Relaxed crystal structures

Tc6N (P-31m), relaxed in r2SCAN:
{"group": "P-31m", "cell": {"a": 4.88, "c": 4.431}, "sites": [["Tc", "6k", 0.3508, 0, 0.2526], ["N", "1a", 0, 0, 0]]}

TcN (P42/mmc), relaxed in PBE:
{"group": "P4_2/mmc", "cell": {"a": 2.703, "c": 6.11}, "sites": [["Tc", "2c", 0, 0.5, 0], ["N", "2e", 0, 0, 0.25]]}

TcN (P63mc), no spin, relaxed in r2SCAN:
{"group": "P6_3mc", "cell": {"a": 2.831, "c": 6.355}, "sites": [["Tc", "2b", "1/3", "2/3", 0], ["N", "2b", "1/3", "2/3", 0.318]]}

Tc3N2 (P3m1), relaxed in r2SCAN:
{"group": "P3m1", "cell": {"a": 2.794, "c": 8.163}, "sites": [["Tc", "1a", 0, 0, 0], ["N", "1b", "1/3", "2/3", 0.1516], ["Tc", "1b", "1/3", "2/3", 0.3986], ["N", "1a", 0, 0, 0.56], ["Tc", "1b", "1/3", "2/3", 0.7418]]}

TcN (R3m), relaxed in r2SCAN:
{"group": "R3m", "cell": {"a": 2.903, "c": 9.129}, "sites": [["Tc", "3a", 0, 0, 0], ["N", "3a", 0, 0, 0.2131]]}

TcN (Imm2), relaxed in r2SCAN:
{"group": "Imm2", "cell": {"a": 2.849, "b": 3.307, "c": 4.889}, "sites": [["Tc", "2a", 0, 0, 0], ["N", "2b", 0.5, 0, 0.2923]]}

Tc4N3 (I4/mmm), relaxed in r2SCAN:
{"group": "I4/mmm", "cell": {"a": 4.152, "c": 8.642}, "sites": [["Tc", "4c", 0, 0.5, 0], ["Tc", "4e", 0, 0, 0.2822], ["N", "2a", 0, 0, 0], ["N", "4d", 0, 0.5, 0.25]]}

Mo4N3 (I4/mmm), no spin, relaxed in r2SCAN:
{"group": "I4/mmm", "cell": {"a": 4.265, "c": 8.428}, "sites": [["Mo", "4c", 0, 0.5, 0], ["Mo", "4e", 0, 0, 0.2705], ["N", "2a", 0, 0, 0], ["N", "4d", 0, 0.5, 0.25]]}
